Relaxed structures: Pbca HfO2(011) on P63mc ZnO(11-20)

1 cell of HfO2(011) on 2 of ZnO(11-20), with [100] along [0001]; the film is strained by +3.3% and −0.5% in the plane and −0.7% along its normal. The learned potential PET-MAD placed the film on the substrate, for up to three pairs of terminations. DFT then relaxed up to 6 Å on each side of the interface, with the rest of the substrate held and the rest of the film rigid, and the same atoms of each slab alone.

The interface (32 Hf, 120 O and 56 Zn atoms), relaxed in r2SCAN+rVV10:
208
Lattice="5.2019 0 0 0 11.1961 0 0 0 53.76" pbc="T T F"
O 3.242 0.98 6.859
O 0.642 4.628 6.862
O 3.242 6.578 6.859
O 0.642 10.227 6.862
Zn 5.065 0.711 7.105
Zn 2.465 4.895 7.107
Zn 5.065 6.309 7.105
Zn 2.465 10.493 7.107
Zn 2.601 1.911 8.43
Zn 0 3.692 8.428
Zn 2.601 7.509 8.43
Zn 0 9.29 8.428
O 0.631 1.843 8.481
O 3.232 3.761 8.48
O 0.631 7.442 8.481
O 3.232 9.359 8.48
O 3.218 0.95 10.077
Zn 5.193 0.916 10.111
O 0.618 4.651 10.078
Zn 2.592 4.683 10.113
O 3.218 6.548 10.077
Zn 5.193 6.514 10.111
O 0.618 10.249 10.078
Zn 2.592 10.281 10.113
O 0.627 1.866 11.7
Zn 2.603 1.866 11.7
Zn 0.002 3.732 11.7
O 3.228 3.732 11.7
O 0.627 7.464 11.7
Zn 2.603 7.464 11.7
Zn 0.002 9.33 11.7
O 3.228 9.33 11.7
Zn 0.002 0.933 13.316
O 3.228 0.933 13.316
O 0.627 4.665 13.316
Zn 2.603 4.665 13.316
Zn 0.002 6.531 13.316
O 3.228 6.531 13.316
O 0.627 10.263 13.316
Zn 2.603 10.263 13.316
O 0.627 1.866 14.932
Zn 2.603 1.866 14.932
Zn 0.002 3.732 14.932
O 3.228 3.732 14.932
O 0.627 7.464 14.932
Zn 2.603 7.464 14.932
Zn 0.002 9.33 14.932
O 3.228 9.33 14.932
Zn 0.002 0.933 16.548
O 3.228 0.933 16.548
O 0.627 4.665 16.548
Zn 2.603 4.665 16.548
Zn 0.002 6.531 16.548
O 3.228 6.531 16.548
O 0.627 10.263 16.548
Zn 2.603 10.263 16.548
O 0.627 1.866 18.164
Zn 2.603 1.866 18.164
Zn 0.002 3.732 18.164
O 3.228 3.732 18.164
O 0.627 7.464 18.164
Zn 2.603 7.464 18.164
Zn 0.002 9.33 18.164
O 3.228 9.33 18.164
Zn 0.002 0.933 19.78
O 3.228 0.933 19.78
O 0.627 4.665 19.78
Zn 2.603 4.665 19.78
Zn 0.002 6.531 19.78
O 3.228 6.531 19.78
O 0.627 10.263 19.78
Zn 2.603 10.263 19.78
O 0.627 1.866 21.396
Zn 2.603 1.866 21.396
Zn 0.002 3.732 21.396
O 3.228 3.732 21.396
O 0.627 7.464 21.396
Zn 2.603 7.464 21.396
Zn 0.002 9.33 21.396
O 3.228 9.33 21.396
O 3.263 0.96 23.009
Zn 2.56 4.643 23.001
O 3.218 6.494 22.961
Zn 5.183 6.474 22.96
O 0.654 10.28 23.004
Zn 2.626 10.3 22.987
Zn 0.037 0.952 23.05
O 0.579 4.601 23.077
O 0.64 7.487 24.501
Zn 2.607 7.533 24.515
O 3.137 3.731 24.63
Zn 0.058 9.364 24.638
O 3.286 9.371 24.584
O 0.686 1.797 24.714
Zn 2.656 1.839 24.665
Zn 5.107 3.616 24.688
O 3.21 6.505 26.048
Zn 5.169 6.495 26.021
Zn 2.317 4.732 26.11
O 3.494 0.968 26.223
Zn 2.729 10.354 26.197
O 0.34 4.58 26.34
O 0.77 10.096 26.34
Zn 0.253 0.847 26.428
O 0.8 7.032 27.678
Zn 2.676 7.483 27.688
O 3.44 9.347 27.706
O 2.716 3.91 27.813
Zn 0.209 8.841 27.769
Zn 3.076 1.98 27.878
O 1.225 1.414 28.004
Zn 4.517 4.605 28.032
O 3.356 6.134 28.991
O 4.156 0.925 29.221
O 0.012 3.627 29.624
Hf 1.809 4.792 29.621
Hf 3.494 10.247 29.606
O 4.981 8.702 29.762
Hf 0.81 1.595 29.916
O 2.421 8.515 30.059
O 2.43 2.997 30.196
O 1.657 10.933 30.253
O 0.545 6.072 30.667
Hf 3.859 7.153 30.697
O 2.928 5.26 31.41
Hf 1.079 9.229 31.428
O 4.357 10.334 31.47
Hf 3.755 3.322 31.772
O 5.064 1.703 32.023
O 2.502 1.707 32.22
O 2.488 7.664 32.332
O 5.067 7.736 32.392
O 0.453 4.091 32.576
Hf 1.155 6.025 32.681
Hf 3.706 0.251 33.017
O 1.81 10.339 32.975
Hf 1.167 2.417 33.664
O 3.064 3.605 33.683
Hf 3.701 7.886 34.075
O 4.406 9.779 34.137
O 5.021 6.162 34.33
O 2.434 6.104 34.464
O 5.039 0.965 34.565
O 2.436 0.912 34.678
O 1.785 8.482 34.907
Hf 1.119 10.409 34.969
O 0.501 3.577 35.275
Hf 3.774 4.636 35.296
Hf 1.115 6.832 36.024
O 4.391 7.888 36.045
Hf 3.777 1.058 36.352
O 3.107 2.984 36.413
O 2.46 10.552 36.646
O 5.059 10.498 36.758
O 2.455 5.362 36.859
O 5.057 5.307 36.971
O 0.506 1.681 37.201
Hf 1.174 3.609 37.263
O 1.791 7.974 37.569
Hf 3.72 9.029 37.592
Hf 1.175 0.029 38.319
O 3.103 1.087 38.34
Hf 3.716 5.454 38.645
O 4.389 7.377 38.707
O 5.034 3.752 38.94
O 2.434 3.699 39.052
O 5.039 9.756 39.154
O 2.436 9.703 39.266
O 1.785 6.076 39.496
Hf 1.119 8.003 39.558
O 0.501 1.172 39.863
Hf 3.774 2.231 39.885
Hf 1.115 4.427 40.613
O 4.391 5.483 40.634
Hf 3.777 9.849 40.941
O 3.107 0.579 41.001
O 2.46 8.146 41.235
O 5.059 8.093 41.346
O 2.455 2.957 41.448
O 5.057 2.902 41.559
O 0.488 10.472 41.762
Hf 1.173 1.183 41.869
O 1.791 5.514 42.199
Hf 3.682 6.578 42.188
Hf 1.192 8.824 42.855
O 3.001 9.967 42.938
Hf 3.777 3.009 43.199
O 4.454 4.951 43.26
O 5.005 1.311 43.516
O 2.385 1.444 43.692
O 2.406 7.315 43.791
O 4.997 7.386 43.769
Hf 1.039 5.733 44.264
O 2.084 3.908 44.432
O 0.285 9.875 44.374
Hf 3.662 11.108 44.575
O 4.487 3.053 45.213
Hf 1.096 1.973 45.42
Hf 3.838 7.497 45.525
O 2.826 9.293 45.592
O 4.855 5.686 45.843
O 2.312 0.456 46.002
O 2.328 6.122 45.98
O 5.014 0.455 46.131
Hf 3.219 4.313 46.105
Hf 1.012 9.983 46.186
O 5.148 8.422 46.747
O 1.911 3.073 46.888

The strained slab of Pbca HfO2(011) alone (32 Hf and 64 O atoms), relaxed in r2SCAN+rVV10:
96
Lattice="5.2019 0 0 0 11.1961 0 0 0 32" pbc="T T F"
O 2.985 5.995 7.08
O 4.97 0.64 7.209
O 5.084 8.616 7.827
Hf 3.888 10.283 7.754
Hf 1.679 4.755 7.855
O 2.582 8.611 7.949
O 2.572 2.948 7.975
O 0.043 3.376 8.134
Hf 1.062 1.569 8.442
O 2.087 10.974 8.383
Hf 3.796 7.102 8.543
O 0.404 6.016 8.748
Hf 1.234 9.16 9.376
O 2.802 5.159 9.536
O 4.612 10.394 9.574
Hf 3.854 3.334 9.691
O 5.095 1.679 10.194
O 2.483 1.753 10.164
O 2.506 7.627 10.265
O 5.09 7.763 10.442
O 0.45 4.118 10.697
Hf 1.112 6.061 10.761
O 1.892 10.297 11.02
Hf 3.705 0.237 11.094
Hf 1.213 2.483 11.768
O 3.11 3.545 11.759
Hf 3.717 7.89 12.084
O 4.405 9.793 12.194
O 5.012 6.173 12.399
O 2.437 6.107 12.506
O 5.042 0.968 12.608
O 2.439 0.914 12.72
O 1.788 8.484 12.95
Hf 1.122 10.411 13.012
O 0.504 3.58 13.317
Hf 3.777 4.639 13.339
Hf 1.117 6.835 14.067
O 4.393 7.89 14.088
Hf 3.78 1.061 14.395
O 3.11 2.987 14.456
O 2.462 10.554 14.689
O 5.062 10.501 14.8
O 2.457 5.365 14.902
O 5.06 5.309 15.014
O 0.508 1.684 15.244
Hf 1.176 3.612 15.306
O 1.794 7.977 15.612
Hf 3.723 9.032 15.635
Hf 1.178 0.032 16.361
O 3.105 1.089 16.383
Hf 3.719 5.457 16.688
O 4.392 7.38 16.749
O 5.037 3.754 16.983
O 2.437 3.701 17.095
O 5.042 9.758 17.197
O 2.439 9.705 17.309
O 1.788 6.079 17.538
Hf 1.122 8.006 17.601
O 0.504 1.174 17.906
Hf 3.777 2.234 17.928
Hf 1.117 4.429 18.656
O 4.393 5.485 18.676
O 3.11 0.582 19.044
Hf 3.78 9.852 18.984
O 2.462 8.149 19.278
O 5.062 8.095 19.389
O 2.457 2.96 19.491
O 5.06 2.904 19.602
O 0.49 10.475 19.805
Hf 1.176 1.186 19.912
O 1.794 5.517 20.241
Hf 3.684 6.581 20.231
Hf 1.195 8.827 20.897
O 3.004 9.969 20.98
Hf 3.779 3.012 21.242
O 4.457 4.954 21.303
O 5.008 1.314 21.558
O 2.388 1.447 21.735
O 2.408 7.318 21.834
O 5 7.389 21.812
Hf 1.041 5.736 22.307
O 0.287 9.877 22.417
O 2.087 3.911 22.474
Hf 3.664 11.111 22.618
O 4.489 3.056 23.256
Hf 1.099 1.975 23.463
Hf 3.841 7.5 23.568
O 2.828 9.296 23.634
O 4.857 5.689 23.885
O 2.315 0.458 24.045
O 2.331 6.125 24.023
Hf 3.222 4.316 24.148
O 5.016 0.457 24.174
Hf 1.014 9.986 24.229
O 5.151 8.424 24.79
O 1.914 3.076 24.931
